Relaxed structures: amorphous Si38Al33Hf29 oxide

A learned potential made each cell by melting and quenching, and DFT then relaxed it at 0 K.

A cell of the glass, with its volume free (Al12Hf11O66Si13), relaxed in r2SCAN+rVV10:
102
Lattice="10.9729 0 0 0 10.9729 0 0 0 10.9729" pbc="T T T"
O 7.878 7.57 0.124
Al 9.647 4.239 0.198
O 5.896 4.278 0.191
Al 8.089 0.712 0.297
O 7.503 2.386 0.327
Al 10.953 7.161 0.435
O 10.815 2.896 0.501
O 10.867 5.419 0.623
Hf 0.465 0.916 0.72
Al 4.098 4.147 0.725
Hf 3.42 7.407 0.731
O 2.404 0.365 0.901
O 1.498 7.304 1.33
O 3.618 2.656 1.427
O 6.611 9.391 1.388
O 10.556 10.446 1.607
O 4.019 5.65 1.707
Al 4.998 10.083 1.723
O 8.993 4.142 1.897
O 10.062 7.688 1.939
O 8.141 0.926 2.094
Hf 8.067 8.127 2.117
O 3.895 8.743 2.151
Hf 0.293 3.965 2.337
Hf 7.53 2.931 2.377
O 5.098 0.599 2.516
O 0.753 1.794 2.625
Si 4.435 2.048 2.651
O 2.088 4.347 2.685
O 5.624 3.15 2.81
Al 0.695 7.108 3.027
Al 10.466 9.753 3.193
O 7.132 6.904 3.275
Al 3.326 5.351 3.414
O 8.698 9.555 3.403
O 2.437 6.851 3.629
O 10.878 5.65 3.736
Al 8.323 0.359 3.813
O 2.494 10.591 3.773
O 0.696 8.683 3.858
O 3.631 2.02 4.099
O 10.158 0.387 4.213
Si 0.25 1.618 4.158
O 8.31 2.338 4.169
Hf 2.953 8.701 4.222
O 10.828 3.172 4.334
O 7.119 4.542 4.279
O 4.917 6.132 4.508
Si 6.56 6.064 4.512
Si 2.873 0.783 4.771
O 4.759 9.247 4.807
O 6.97 0.249 4.884
Al 10.643 4.702 5.232
O 3.103 4.759 5.187
O 1.372 1.28 5.33
Si 7.935 3.513 5.271
O 9.107 4.35 5.928
Al 3.879 6.323 6.018
O 7.082 6.502 5.995
Hf 5.734 10.412 6.046
O 3.504 0.258 6.204
O 2.823 7.786 6.157
O 6.951 2.824 6.329
Si 2.337 4.202 6.531
O 0.834 4.699 6.498
O 6.972 9.036 6.661
Si 6.569 7.565 7.128
O 2.594 2.755 7.18
O 4.948 7.277 7.156
O 3.286 5.206 7.47
Hf 2.035 0.931 7.612
O 5.905 0.868 7.728
Si 7.123 1.962 7.672
O 8.544 1.181 7.772
O 1.585 9.484 7.928
O 0.175 1.34 8.114
Hf 3.372 8.41 8.188
O 9.998 9.997 8.485
O 5.044 9.516 8.616
Si 9.783 0.635 8.653
O 7.096 7.454 8.679
O 5.455 5.296 8.844
O 7.052 3.037 8.863
Si 3.865 5.334 9.02
O 3.272 0.427 9.143
Si 0.412 9.396 9.12
Al 5.195 0.347 9.382
O 3.209 6.794 9.375
O 0.086 8.04 9.903
O 8.476 4.865 10.1
Hf 6.881 5.945 10.118
O 1.039 10.62 10.065
O 7.035 10.844 10.108
O 5.132 1.93 10.16
O 3.303 4.377 10.16
O 9.585 0.849 10.293
Si 6.331 2.931 10.299
O 2.825 8.92 10.272
Hf 6.453 8.891 10.265
Si 2.857 10.542 10.56
O 5.312 7.336 10.848
O 4.617 10.382 10.964

A cell of the glass, with its volume free (Al10Hf11O63Si13), relaxed in r2SCAN+rVV10:
97
Lattice="10.482 0 0 0 10.482 0 0 0 10.482" pbc="T T T"
O 9.685 1.207 0.062
O 9.059 6.649 0.181
O 1.843 0.545 0.284
O 6.499 6.022 0.836
O 2.855 7.927 0.898
Al 8.27 1.385 1.138
O 5.597 3.414 1.331
Si 5.212 10.372 1.314
Al 1.864 4.374 1.436
Si 8.047 6.346 1.396
O 3.39 5.285 1.497
Hf 4.687 6.956 1.54
O 5.813 8.859 1.599
O 6.515 0.82 1.651
O 2.588 2.822 1.907
Al 1.974 1.087 1.978
O 8.787 10.276 2.129
O 8.43 4.927 2.153
Al 7.435 9.162 2.344
O 4.013 0.245 2.406
O 7.996 7.551 2.444
Al 2.163 8.326 2.447
O 1.417 9.868 2.517
O 0.31 1.614 2.609
O 8.117 2.358 2.662
Hf 4.475 3.958 2.786
O 0.871 7.277 2.856
O 0.926 4.708 3.016
O 5.114 5.85 3.174
O 3.721 7.946 3.183
Si 8.153 3.875 3.354
Al 6.788 1.44 3.526
Hf 10.276 10.274 3.617
O 6.779 10.118 3.79
O 5.065 2 3.918
O 6.617 3.897 3.948
Si 0.952 6.119 3.934
Si 3.929 0.8 3.989
O 2.394 1.208 3.994
Hf 0.981 2.809 4.105
O 2.972 3.603 4.317
O 9.29 3.832 4.502
O 2.356 6.127 4.808
Hf 4.477 7.002 4.851
O 6.243 7.857 4.851
O 8.681 8.919 4.88
O 10.415 1.186 5.132
O 10.278 6.332 5.094
O 0.586 9.121 5.125
Si 7.089 9.163 5.098
O 7.338 1.756 5.242
O 4.376 10.316 5.182
O 4.743 5.171 5.739
Hf 5.977 3.422 5.898
O 0.912 3.804 5.909
Al 9.846 7.917 5.853
Hf 2.8 4.532 6.025
O 3.496 8.103 6.204
O 7.349 4.808 6.412
Hf 9.608 4.665 6.547
Si 3.68 9.651 6.532
O 6.834 9.976 6.464
Si 7.346 1.028 6.741
O 4.069 2.981 6.728
Hf 0.414 0.034 6.754
O 2.395 0.09 6.834
O 8.631 6.819 7.086
O 6.401 2.129 7.441
O 5.944 7.111 7.363
O 10.139 8.75 7.418
Si 7.175 6.095 7.452
O 8.714 0.826 7.565
O 9.379 3.346 7.895
O 4.632 9.769 7.883
O 0.304 5.633 7.952
O 2.52 4.241 8.167
Si 3.789 3.139 8.349
O 0.472 0.933 8.58
Al 5.721 8.416 8.552
Al 9.168 1.974 8.919
O 7.358 5.422 8.89
O 3.28 1.823 8.976
Si 1.42 5.195 9.016
O 4.962 3.956 9.058
Hf 9.141 7.907 9.094
O 2.428 9.16 9.068
Al 3.393 0.144 9.208
O 7.361 8.662 9.165
O 2.26 6.539 9.253
O 4.617 7.618 9.745
Si 2.983 7.851 9.758
Si 0.432 0.201 10.049
O 10.284 9.202 10.089
O 7.787 2.507 10.161
Hf 6.536 4.105 10.197
O 4.682 10.458 10.345
O 1.048 4.484 10.401
